Relaxed structures from a DFT study of C on O's site in HfO2 (P21/c)

They can include metastable forms and reference structures, such as a clean host or a free molecule. Learned potentials proposed many of the starting structures, and made any amorphous part.

A periodic cell (CHf48O95, charge -1, net moment 1 μB), relaxed in HSE06:
144
Lattice="-4.2489 10.3633 -5.2169 4.2489 10.3633 5.2169 11.0918 -5.1816 -5.2374" pbc="T T T"
Hf 7.732 5.446 -8.931
O 6.153 6.534 -7.941
O 6.649 3.851 -7.698
O 6.653 9.034 -7.732
O 8.484 0.878 -7.052
O 8.483 11.236 -7.055
O 3.361 6.055 -7.031
O 8.488 6.061 -6.989
Hf 5.084 4.963 -6.756
Hf 5.079 10.145 -6.759
Hf 7.301 2.377 -6.327
Hf 2.185 7.555 -6.311
Hf 7.302 7.56 -6.31
O -1.135 8.579 -6.078
O 9.008 -1.699 -6.034
O 3.904 3.466 -6.021
O 9.026 3.456 -6.04
O 3.909 8.639 -6.034
O 9.021 8.649 -6.03
O 10.832 -3.851 -5.362
O 10.848 1.267 -5.356
O 5.734 1.26 -5.345
O 0.637 6.424 -5.336
O 5.737 6.438 -5.337
O 10.856 6.433 -5.341
O 0.621 11.617 -5.337
O 5.711 11.614 -5.349
O 10.843 11.555 -5.35
O 6.214 3.926 -5.107
O 1.117 9.109 -5.107
O 6.217 9.109 -5.12
O 8.027 12.063 -4.462
O 8.044 1.723 -4.429
O 2.937 6.904 -4.421
O 8.036 6.917 -4.408
O -2.176 12.115 -4.424
O 2.927 12.084 -4.423
Hf 9.767 -2.367 -4.153
Hf 9.763 2.808 -4.153
Hf 9.77 13.194 -4.172
Hf 4.649 2.81 -4.14
Hf -0.477 7.996 -4.145
Hf 4.652 7.988 -4.144
Hf 9.77 7.985 -4.146
Hf -0.456 13.175 -4.139
Hf 4.652 13.162 -4.147
Hf 6.869 0.219 -3.71
Hf 11.989 0.22 -3.719
Hf 1.756 5.4 -3.703
Hf 6.869 5.399 -3.705
Hf 11.993 5.392 -3.704
Hf 1.754 10.575 -3.697
Hf 6.877 10.582 -3.714
Hf 11.981 10.583 -3.728
Hf 6.873 15.758 -3.703
O 8.585 -0.863 -3.427
O 3.478 4.317 -3.42
O 8.586 4.317 -3.432
O -1.606 9.519 -3.407
O 3.481 9.496 -3.424
O 8.593 9.494 -3.426
O 3.487 14.67 -3.438
O 8.563 14.661 -3.4
O 5.308 1.338 -2.733
O 10.414 1.331 -2.746
O 0.191 6.522 -2.73
O 5.304 6.518 -2.731
O 10.417 6.513 -2.734
O 0.196 11.703 -2.721
O 5.307 11.694 -2.733
O 10.427 11.696 -2.738
O 5.303 16.879 -2.733
O 5.792 -1.335 -2.511
O 5.784 3.849 -2.503
O 10.885 3.846 -2.519
O 0.674 3.853 -2.5
O 0.689 9.03 -2.496
O 5.787 9.024 -2.51
O 10.899 9.026 -2.516
O 0.674 14.206 -2.501
O 5.787 14.204 -2.507
O 2.513 0.871 -1.817
O 7.608 0.867 -1.817
O 7.608 6.044 -1.808
O 2.502 6.057 -1.815
O 12.731 6.063 -1.824
O 2.505 11.228 -1.812
O 7.618 11.238 -1.823
O 2.503 16.354 -1.814
Hf 4.219 -0.224 -1.535
Hf -0.897 4.972 -1.529
Hf 4.22 4.971 -1.53
Hf 9.331 4.964 -1.536
Hf -0.897 10.148 -1.522
Hf 4.223 10.147 -1.535
Hf 9.338 10.153 -1.545
Hf -0.89 15.323 -1.524
Hf 4.217 15.324 -1.533
Hf 1.329 2.375 -1.095
Hf 6.436 2.373 -1.095
Hf 11.544 2.365 -1.106
Hf 1.324 7.561 -1.093
Hf 6.441 7.559 -1.095
Hf 11.555 7.557 -1.101
Hf 1.328 12.733 -1.085
Hf 6.441 12.74 -1.094
Hf 1.313 17.937 -1.106
O 3.051 3.469 -0.815
O 8.156 3.452 -0.825
O 13.199 3.493 -0.827
O 3.046 8.646 -0.809
O 8.163 8.64 -0.821
O 3.058 13.801 -0.813
O 4.876 6.439 -0.123
O 9.984 6.44 -0.128
O 4.878 11.614 -0.122
O 0.239 3.946 0.106
O 5.359 3.925 0.105
O 10.453 3.927 0.099
O 0.243 9.105 0.115
O 5.359 9.107 0.092
O 10.466 9.112 0.096
O 0.254 14.258 0.115
O 5.357 14.28 0.111
C 0.319 19.47 0.125
O 2.07 6.902 0.792
O 7.18 6.912 0.801
O 12.294 6.905 0.789
O 2.079 12.069 0.8
O 7.183 12.087 0.793
O 2.079 17.254 0.792
Hf 3.788 7.99 1.078
Hf 8.903 7.99 1.073
Hf 3.789 13.165 1.084
Hf 6.017 5.395 1.524
Hf 6.005 10.577 1.515
O 2.614 4.313 1.795
O 2.605 9.478 1.818
O 7.737 9.507 1.78
O 2.612 14.668 1.801
O 4.438 6.515 2.483
O 4.45 11.7 2.491
O 4.927 9.032 2.675
Hf 3.359 10.137 3.726

A periodic cell (CHf48O95, charge -2), relaxed in HSE06:
144
Lattice="-4.2489 10.3633 -5.2169 4.2489 10.3633 5.2169 11.0918 -5.1816 -5.2374" pbc="T T T"
Hf 7.708 5.363 -8.972
O 6.152 6.518 -7.948
O 6.634 3.86 -7.661
O 6.656 9.025 -7.735
O 8.496 0.887 -7.05
O 8.484 11.232 -7.056
O 3.356 6.057 -7.028
O 8.491 6.052 -6.997
Hf 5.081 4.964 -6.752
Hf 5.085 10.145 -6.759
Hf 7.299 2.375 -6.324
Hf 7.314 7.543 -6.328
Hf 2.187 7.555 -6.31
O -1.145 8.603 -6.056
O 8.999 -1.682 -6.02
O 3.899 3.472 -6.013
O 9.022 3.459 -6.031
O 3.912 8.639 -6.033
O 9.025 8.644 -6.032
O 10.815 -3.804 -5.375
O 10.846 1.271 -5.354
O 5.734 1.263 -5.343
O 0.646 6.426 -5.336
O 5.74 6.441 -5.338
O 10.861 6.431 -5.341
O 10.841 11.544 -5.334
O 0.623 11.612 -5.336
O 5.701 11.616 -5.345
O 6.209 3.925 -5.091
O 1.125 9.105 -5.105
O 6.223 9.111 -5.128
O 8.034 12.051 -4.467
O 8.045 1.721 -4.426
O 2.944 6.901 -4.419
O 8.038 6.911 -4.414
O -2.168 12.075 -4.44
O 2.925 12.086 -4.418
Hf 9.778 -2.378 -4.152
Hf 9.817 13.223 -4.193
Hf 4.649 2.808 -4.136
Hf 9.766 2.809 -4.15
Hf -0.471 7.987 -4.143
Hf 4.662 7.99 -4.15
Hf 9.772 7.982 -4.146
Hf -0.472 13.164 -4.137
Hf 4.65 13.166 -4.143
Hf 6.874 0.217 -3.706
Hf 11.991 0.222 -3.718
Hf 1.76 5.397 -3.699
Hf 6.87 5.399 -3.704
Hf 12.007 5.387 -3.687
Hf 1.754 10.573 -3.696
Hf 6.886 10.589 -3.723
Hf 11.99 10.585 -3.725
Hf 6.88 15.754 -3.702
O 8.587 -0.861 -3.421
O 3.478 4.312 -3.411
O 8.578 4.31 -3.427
O -1.602 9.498 -3.4
O 3.485 9.497 -3.431
O 8.596 9.489 -3.425
O 3.476 14.67 -3.432
O 8.56 14.666 -3.391
O 5.313 1.34 -2.731
O 10.414 1.326 -2.747
O 0.202 6.517 -2.726
O 5.305 6.516 -2.731
O 10.404 6.51 -2.738
O 0.198 11.698 -2.719
O 5.311 11.695 -2.735
O 10.443 11.697 -2.73
O 5.302 16.882 -2.735
O 5.795 -1.336 -2.507
O 10.872 3.843 -2.519
O 0.678 3.853 -2.496
O 5.782 3.85 -2.492
O 0.696 9.029 -2.493
O 5.79 9.019 -2.523
O 10.901 9.023 -2.513
O 0.67 14.203 -2.494
O 5.777 14.208 -2.503
O 2.526 0.877 -1.835
O 7.609 0.867 -1.81
O 7.611 6.044 -1.812
O 2.508 6.057 -1.813
O 12.717 6.07 -1.821
O 2.51 11.23 -1.815
O 7.62 11.239 -1.825
O 2.498 16.376 -1.82
Hf 4.219 -0.225 -1.535
Hf -0.894 4.966 -1.521
Hf 4.222 4.967 -1.519
Hf 9.333 4.964 -1.536
Hf -0.902 10.147 -1.522
Hf 4.23 10.145 -1.545
Hf 9.344 10.157 -1.548
Hf -0.884 15.327 -1.52
Hf 4.196 15.338 -1.534
Hf 1.329 2.363 -1.091
Hf 6.434 2.375 -1.088
Hf 11.555 2.367 -1.094
Hf 1.326 7.561 -1.09
Hf 6.444 7.56 -1.1
Hf 11.563 7.55 -1.101
Hf 1.327 12.73 -1.081
Hf 6.442 12.743 -1.097
Hf 1.271 18.003 -1.048
O 3.047 3.47 -0.807
O 8.149 3.457 -0.82
O 13.153 3.52 -0.823
O 3.049 8.646 -0.817
O 8.166 8.64 -0.828
O 3.053 13.807 -0.806
O 4.88 6.44 -0.122
O 9.985 6.441 -0.13
O 4.88 11.614 -0.129
O 5.351 3.924 0.115
O 10.44 3.929 0.105
O 0.245 3.957 0.108
O 0.243 9.102 0.117
O 5.368 9.11 0.059
O 10.461 9.12 0.1
O 0.259 14.252 0.12
O 5.356 14.28 0.117
C 0.254 19.482 0.074
O 2.075 6.891 0.786
O 7.184 6.911 0.792
O 12.287 6.914 0.799
O 2.089 12.058 0.795
O 7.189 12.087 0.783
O 2.127 17.204 0.786
Hf 3.797 7.992 1.073
Hf 8.907 7.988 1.069
Hf 3.794 13.163 1.088
Hf 6.009 5.411 1.543
Hf 6.01 10.57 1.503
O 2.607 4.301 1.801
O 2.597 9.453 1.813
O 7.749 9.507 1.776
O 2.609 14.645 1.82
O 4.415 6.517 2.492
O 4.469 11.7 2.482
O 4.957 9.025 2.605
Hf 3.41 10.118 3.735
